Relaxed structures from a DFT study of a neutral Pb atom on Si's site in H-covered Si(001)-2×1

They can include metastable forms, forms that only their symmetry keeps from distorting, and reference structures, such as a clean host or a free molecule. Many lattices were held, and may come from another functional. Learned potentials proposed many of the starting structures, and made any amorphous part.

A slab (48 H, 1 Pb and 223 Si atoms), relaxed in r2SCAN+rVV10 with the first 64 atoms held:
272
Lattice="15.3748 0 0 0 15.3748 0 0 0 32.5" pbc="T T F"
H 1.133 1.922 6
H 2.711 1.922 6
H 4.977 1.922 6
H 6.554 1.922 6
H 8.82 1.922 6
H 10.398 1.922 6
H 12.664 1.922 6
H 14.242 1.922 6
H 1.133 5.766 6
H 2.711 5.766 6
H 4.977 5.766 6
H 6.554 5.766 6
H 8.82 5.766 6
H 10.398 5.766 6
H 12.664 5.766 6
H 14.242 5.766 6
H 1.133 9.609 6
H 2.711 9.609 6
H 4.977 9.609 6
H 6.554 9.609 6
H 8.82 9.609 6
H 10.398 9.609 6
H 12.664 9.609 6
H 14.242 9.609 6
H 1.133 13.453 6
H 2.711 13.453 6
H 4.977 13.453 6
H 6.554 13.453 6
H 8.82 13.453 6
H 10.398 13.453 6
H 12.664 13.453 6
H 14.242 13.453 6
Si 0 1.922 6.968
Si 3.844 1.922 6.968
Si 7.687 1.922 6.968
Si 11.531 1.922 6.968
Si 0 5.766 6.968
Si 3.844 5.766 6.968
Si 7.687 5.766 6.968
Si 11.531 5.766 6.968
Si 0 9.609 6.968
Si 3.844 9.609 6.968
Si 7.687 9.609 6.968
Si 11.531 9.609 6.968
Si 0 13.453 6.968
Si 3.844 13.453 6.968
Si 7.687 13.453 6.968
Si 11.531 13.453 6.968
Si 0 0 8.327
Si 3.844 0 8.327
Si 7.687 0 8.327
Si 11.531 0 8.327
Si 0 3.844 8.327
Si 3.844 3.844 8.327
Si 7.687 3.844 8.327
Si 11.531 3.844 8.327
Si 0 7.687 8.327
Si 3.844 7.687 8.327
Si 7.687 7.687 8.327
Si 11.531 7.687 8.327
Si 0 11.531 8.327
Si 3.844 11.531 8.327
Si 7.687 11.531 8.327
Si 11.531 11.531 8.327
Si 5.766 -0.001 9.687
Si 9.609 -0.001 9.68
Si 1.921 3.843 9.679
Si 5.765 3.843 9.687
Si 9.609 3.843 9.68
Si 13.454 3.843 9.686
Si 1.921 7.688 9.679
Si 5.765 7.688 9.687
Si 9.609 7.688 9.681
Si 13.454 7.689 9.686
Si 1.919 11.536 9.676
Si 5.766 11.532 9.687
Si 9.609 11.532 9.68
Si 13.455 11.536 9.683
Si 1.919 15.37 9.676
Si 13.455 15.37 9.683
Si 1.915 1.915 11.024
Si 5.766 1.92 11.046
Si 9.61 1.92 11.034
Si 13.461 1.915 11.037
Si 1.92 5.766 11.033
Si 5.763 5.766 11.046
Si 9.611 5.765 11.035
Si 13.456 5.766 11.045
Si 1.915 9.617 11.024
Si 5.765 9.612 11.046
Si 9.61 9.611 11.034
Si 13.462 9.617 11.037
Si 1.922 13.453 11.037
Si 5.766 13.453 11.049
Si 9.609 13.453 11.037
Si 13.453 13.453 11.049
Si 0.009 1.92 12.398
Si 3.825 1.907 12.381
Si 7.695 1.922 12.401
Si 11.537 1.908 12.381
Si 0.008 5.766 12.401
Si 3.833 5.766 12.396
Si 7.694 5.765 12.396
Si 11.528 5.766 12.396
Si 0.009 9.612 12.398
Si 3.825 9.625 12.381
Si 7.695 9.609 12.401
Si 11.537 9.624 12.381
Si 0.008 13.453 12.401
Si 3.838 13.453 12.402
Si 7.695 13.453 12.403
Si 11.524 13.453 12.402
Si 3.812 3.823 13.729
Si 11.54 3.824 13.73
Si 3.812 7.709 13.73
Si 11.54 7.708 13.73
Si 0.012 0 13.76
Si 3.832 0 13.76
Si 7.698 0.001 13.762
Si 11.522 0 13.76
Si 0.013 3.842 13.758
Si 7.698 3.846 13.757
Si 0.013 7.69 13.758
Si 7.698 7.684 13.757
Si 0.012 11.532 13.76
Si 3.832 11.532 13.76
Si 7.698 11.53 13.762
Si 11.521 11.532 13.76
Si 1.922 -0.001 15.143
Si 5.765 0.001 15.099
Si 9.61 0.002 15.144
Si 13.454 0 15.097
Si 1.921 3.843 15.142
Si 5.736 3.816 15.056
Si 9.638 3.819 15.103
Si 13.455 3.842 15.093
Si 1.921 7.689 15.143
Si 5.736 7.715 15.056
Si 9.638 7.712 15.103
Si 13.456 7.69 15.093
Si 1.922 11.533 15.144
Si 5.765 11.53 15.099
Si 9.609 11.529 15.144
Si 13.454 11.532 15.096
Si 5.588 5.765 16.316
Si 13.454 1.922 16.446
Si 9.78 5.766 16.388
Si 13.479 5.766 16.444
Si 13.454 9.61 16.446
Si 5.765 13.453 16.45
Si 13.453 13.453 16.448
Si 1.92 1.921 16.511
Si 5.761 1.923 16.452
Si 9.61 1.924 16.515
Si 1.902 5.766 16.515
Si 1.92 9.611 16.512
Si 5.761 9.608 16.452
Si 9.61 9.607 16.515
Si 1.921 13.453 16.513
Si 9.609 13.453 16.512
Si 3.874 1.918 17.841
Si 7.65 1.877 17.845
Si 11.566 1.919 17.837
Si 15.34 1.922 17.839
Si 3.838 5.766 17.841
Pb 7.648 5.766 17.843
Si 11.612 5.766 17.837
Si 15.342 5.766 17.843
Si 3.874 9.613 17.841
Si 11.566 9.613 17.837
Si 15.34 9.611 17.839
Si 7.65 9.653 17.845
Si 3.877 13.453 17.841
Si 7.653 13.453 17.842
Si 11.564 13.453 17.838
Si 15.34 13.454 17.84
Si 11.577 -0.001 19.198
Si 15.324 0.001 19.199
Si 3.895 3.838 19.2
Si 11.577 3.839 19.194
Si 15.326 3.842 19.201
Si 3.895 7.693 19.2
Si 11.577 7.693 19.194
Si 15.326 7.691 19.201
Si 3.891 11.533 19.203
Si 11.577 11.532 19.198
Si 15.324 11.531 19.199
Si 7.637 11.554 19.206
Si 3.891 15.373 19.203
Si 7.637 15.352 19.206
Si 7.634 3.668 19.334
Si 7.633 7.863 19.334
Si 1.92 0 20.459
Si 9.611 0 20.463
Si 1.924 3.841 20.46
Si 9.633 3.814 20.498
Si 1.923 7.692 20.46
Si 9.634 7.718 20.498
Si 1.92 11.533 20.459
Si 9.611 11.532 20.463
Si 13.449 0.001 20.654
Si 5.736 3.81 20.706
Si 13.448 3.841 20.654
Si 5.736 7.721 20.706
Si 13.448 7.691 20.655
Si 5.761 11.534 20.665
Si 13.449 11.53 20.654
Si 5.761 15.372 20.666
Si 1.925 1.919 21.784
Si 9.636 1.901 21.815
Si 1.921 5.766 21.777
Si 9.603 5.766 21.779
Si 1.925 9.614 21.784
Si 9.636 9.631 21.815
Si 1.916 13.454 21.781
Si 9.608 13.453 21.781
Si 13.447 5.766 22.047
Si 13.445 13.453 22.046
Si 5.745 1.898 22.096
Si 13.45 1.92 22.055
Si 5.765 5.765 22.063
Si 5.745 9.633 22.096
Si 13.45 9.612 22.055
Si 5.757 13.453 22.064
Si 0.11 1.921 23.277
Si 3.714 1.907 23.313
Si 7.804 1.915 23.293
Si 11.436 1.907 23.318
Si 0.107 5.766 23.274
Si 3.725 5.766 23.284
Si 7.801 5.766 23.287
Si 11.415 5.766 23.278
Si 0.11 9.611 23.277
Si 3.713 9.625 23.313
Si 7.804 9.617 23.293
Si 11.436 9.625 23.318
Si 0.1 13.453 23.274
Si 3.717 13.453 23.292
Si 7.8 13.453 23.284
Si 11.416 13.453 23.282
Si 0.709 3.845 24.497
Si 3.113 3.846 24.507
Si 8.408 3.842 24.504
Si 10.814 3.845 24.505
Si 0.708 7.687 24.496
Si 3.113 7.686 24.506
Si 8.408 7.689 24.504
Si 10.814 7.686 24.505
Si 0.695 11.536 24.501
Si 3.096 11.543 24.522
Si 8.411 11.538 24.512
Si 10.818 11.546 24.524
Si 0.695 15.371 24.501
Si 3.097 15.363 24.522
Si 8.411 15.369 24.512
Si 10.818 15.36 24.524
H 0.166 3.847 25.887
H 7.875 3.848 25.898
H 3.642 3.856 25.903
H 11.344 3.864 25.9
H 0.165 7.685 25.887
H 3.642 7.677 25.902
H 7.875 7.684 25.898
H 11.344 7.667 25.9
H 0.141 11.537 25.887
H 7.87 11.546 25.904
H 3.626 11.553 25.917
H 11.346 11.579 25.92
H 11.346 15.328 25.919
H 0.141 15.371 25.887
H 3.626 15.353 25.917
H 7.87 15.36 25.904

A slab (48 H, 1 Pb and 223 Si atoms), relaxed in r2SCAN+rVV10 with the first 64 atoms held:
272
Lattice="15.3748 0 0 0 15.3748 0 0 0 32.5" pbc="T T F"
H 1.133 1.922 6
H 2.711 1.922 6
H 4.977 1.922 6
H 6.554 1.922 6
H 8.82 1.922 6
H 10.398 1.922 6
H 12.664 1.922 6
H 14.242 1.922 6
H 1.133 5.766 6
H 2.711 5.766 6
H 4.977 5.766 6
H 6.554 5.766 6
H 8.82 5.766 6
H 10.398 5.766 6
H 12.664 5.766 6
H 14.242 5.766 6
H 1.133 9.609 6
H 2.711 9.609 6
H 4.977 9.609 6
H 6.554 9.609 6
H 8.82 9.609 6
H 10.398 9.609 6
H 12.664 9.609 6
H 14.242 9.609 6
H 1.133 13.453 6
H 2.711 13.453 6
H 4.977 13.453 6
H 6.554 13.453 6
H 8.82 13.453 6
H 10.398 13.453 6
H 12.664 13.453 6
H 14.242 13.453 6
Si 0 1.922 6.968
Si 3.844 1.922 6.968
Si 7.687 1.922 6.968
Si 11.531 1.922 6.968
Si 0 5.766 6.968
Si 3.844 5.766 6.968
Si 7.687 5.766 6.968
Si 11.531 5.766 6.968
Si 0 9.609 6.968
Si 3.844 9.609 6.968
Si 7.687 9.609 6.968
Si 11.531 9.609 6.968
Si 0 13.453 6.968
Si 3.844 13.453 6.968
Si 7.687 13.453 6.968
Si 11.531 13.453 6.968
Si 0 0 8.327
Si 3.844 0 8.327
Si 7.687 0 8.327
Si 11.531 0 8.327
Si 0 3.844 8.327
Si 3.844 3.844 8.327
Si 7.687 3.844 8.327
Si 11.531 3.844 8.327
Si 0 7.687 8.327
Si 3.844 7.687 8.327
Si 7.687 7.687 8.327
Si 11.531 7.687 8.327
Si 0 11.531 8.327
Si 3.844 11.531 8.327
Si 7.687 11.531 8.327
Si 11.531 11.531 8.327
Si 1.922 0 9.682
Si 5.764 0 9.689
Si 9.61 0 9.683
Si 13.453 0 9.689
Si 1.922 3.844 9.683
Si 5.755 3.828 9.674
Si 9.62 3.828 9.668
Si 13.452 3.844 9.69
Si 1.922 7.687 9.685
Si 5.768 7.687 9.689
Si 9.607 7.687 9.683
Si 13.452 7.687 9.691
Si 1.922 11.531 9.683
Si 5.755 11.547 9.674
Si 9.62 11.547 9.668
Si 13.452 11.53 9.69
Si 1.921 1.922 11.039
Si 9.609 1.918 11.042
Si 5.743 5.742 11.022
Si 9.633 5.741 11.01
Si 1.921 5.765 11.042
Si 1.921 9.61 11.042
Si 5.743 9.633 11.022
Si 9.632 9.633 11.01
Si 1.921 13.453 11.039
Si 9.609 13.457 11.042
Si 5.765 1.918 11.053
Si 13.453 1.922 11.051
Si 13.451 5.766 11.054
Si 13.451 9.609 11.054
Si 5.765 13.457 11.053
Si 13.453 13.453 11.051
Si 7.694 5.596 12.29
Si 7.694 9.778 12.29
Si 0.006 1.922 12.405
Si 3.835 1.921 12.405
Si 7.694 1.896 12.41
Si 11.525 1.921 12.406
Si 0.006 5.766 12.408
Si 3.836 5.763 12.411
Si 11.524 5.764 12.413
Si 0.006 9.609 12.408
Si 3.836 9.613 12.411
Si 11.523 9.612 12.413
Si 0.006 13.453 12.405
Si 3.835 13.455 12.405
Si 7.694 13.478 12.41
Si 11.525 13.455 12.405
Si 0.008 0 13.766
Si 3.829 0.001 13.768
Si 7.696 0 13.775
Si 11.52 0 13.767
Si 0.009 3.843 13.767
Si 3.827 3.841 13.768
Si 7.698 3.798 13.769
Si 11.523 3.841 13.768
Si 0.01 7.687 13.769
Si 3.784 7.688 13.771
Pb 7.703 7.687 13.785
Si 11.565 7.688 13.775
Si 0.009 11.531 13.767
Si 3.827 11.535 13.768
Si 11.523 11.535 13.768
Si 7.697 11.576 13.769
Si 1.917 0.001 15.15
Si 5.76 0 15.108
Si 13.451 0 15.105
Si 5.759 3.845 15.103
Si 13.454 3.843 15.108
Si 13.476 7.688 15.112
Si 5.759 11.531 15.103
Si 13.453 11.532 15.108
Si 9.611 0 15.153
Si 1.917 3.843 15.152
Si 9.614 3.845 15.15
Si 1.896 7.687 15.156
Si 5.585 7.688 15.237
Si 1.917 11.532 15.152
Si 9.613 11.53 15.15
Si 9.791 7.688 15.292
Si 1.916 1.921 16.521
Si 5.76 1.924 16.457
Si 9.61 1.923 16.522
Si 13.451 1.921 16.457
Si 5.733 5.739 16.497
Si 1.917 5.762 16.525
Si 13.454 5.762 16.462
Si 1.917 9.613 16.525
Si 5.733 9.637 16.497
Si 13.454 9.613 16.462
Si 1.916 13.454 16.52
Si 5.759 13.451 16.457
Si 9.61 13.452 16.522
Si 13.451 13.454 16.457
Si 9.641 5.737 16.567
Si 9.641 9.639 16.567
Si 3.87 1.922 17.85
Si 7.65 1.923 17.845
Si 3.87 13.453 17.85
Si 7.65 13.453 17.845
Si 15.336 13.455 17.85
Si 11.566 1.921 17.852
Si 15.336 1.921 17.85
Si 3.855 5.743 17.88
Si 11.588 5.742 17.884
Si 7.651 5.768 17.85
Si 15.338 5.763 17.853
Si 3.855 9.632 17.88
Si 7.651 9.607 17.85
Si 11.588 9.633 17.883
Si 15.338 9.614 17.854
Si 11.566 13.454 17.852
Si 3.885 0 19.207
Si 7.635 0 19.204
Si 11.578 0 19.21
Si 15.321 0 19.21
Si 3.874 3.828 19.231
Si 7.636 3.843 19.207
Si 11.593 3.826 19.233
Si 15.322 3.84 19.213
Si 3.885 7.688 19.211
Si 7.637 7.688 19.21
Si 11.583 7.688 19.213
Si 15.322 7.688 19.209
Si 3.874 11.548 19.231
Si 7.636 11.532 19.207
Si 11.593 11.549 19.234
Si 15.322 11.536 19.213
Si 1.916 0.001 20.469
Si 9.604 0 20.464
Si 1.908 3.835 20.483
Si 9.606 3.841 20.467
Si 1.916 7.689 20.469
Si 9.609 7.688 20.466
Si 1.908 11.542 20.483
Si 9.607 11.534 20.468
Si 5.761 0.001 20.66
Si 13.45 0 20.671
Si 5.762 3.841 20.664
Si 13.46 3.833 20.684
Si 5.76 7.688 20.663
Si 13.452 7.688 20.671
Si 5.762 11.535 20.665
Si 13.461 11.542 20.684
Si 1.911 1.915 21.799
Si 9.604 1.92 21.788
Si 1.916 5.766 21.79
Si 9.608 5.765 21.785
Si 1.916 9.611 21.79
Si 9.608 9.611 21.785
Si 1.912 13.461 21.8
Si 9.605 13.455 21.788
Si 5.763 1.92 22.06
Si 13.455 1.915 22.078
Si 5.762 5.765 22.058
Si 13.452 5.765 22.067
Si 5.762 9.611 22.057
Si 13.452 9.611 22.067
Si 5.763 13.456 22.06
Si 13.455 13.461 22.078
Si 0.111 1.915 23.308
Si 3.729 1.922 23.29
Si 7.795 1.92 23.289
Si 11.412 1.92 23.291
Si 0.111 5.767 23.295
Si 3.728 5.766 23.287
Si 7.797 5.766 23.284
Si 11.414 5.766 23.289
Si 0.111 9.61 23.295
Si 3.728 9.611 23.287
Si 7.796 9.61 23.284
Si 11.414 9.611 23.289
Si 0.111 13.462 23.309
Si 3.729 13.456 23.29
Si 7.795 13.455 23.289
Si 11.412 13.455 23.291
Si 0.726 0.001 24.531
Si 3.13 0.002 24.514
Si 8.4 0 24.51
Si 10.804 0 24.511
Si 0.719 3.845 24.513
Si 3.124 3.845 24.507
Si 8.401 3.844 24.505
Si 10.805 3.844 24.507
Si 0.72 7.689 24.512
Si 3.124 7.689 24.506
Si 8.401 7.688 24.503
Si 10.805 7.688 24.507
Si 0.72 11.531 24.513
Si 3.124 11.533 24.507
Si 8.4 11.531 24.505
Si 10.805 11.532 24.508
H 0.197 0.002 25.927
H 3.677 0.002 25.903
H 7.861 0 25.902
H 11.342 0.001 25.904
H 0.188 3.85 25.907
H 3.663 3.846 25.899
H 7.863 3.846 25.897
H 11.34 3.844 25.901
H 0.186 7.688 25.906
H 3.665 7.688 25.898
H 7.862 7.688 25.895
H 11.341 7.688 25.9
H 0.189 11.527 25.908
H 3.664 11.531 25.899
H 7.862 11.529 25.897
H 11.341 11.532 25.901
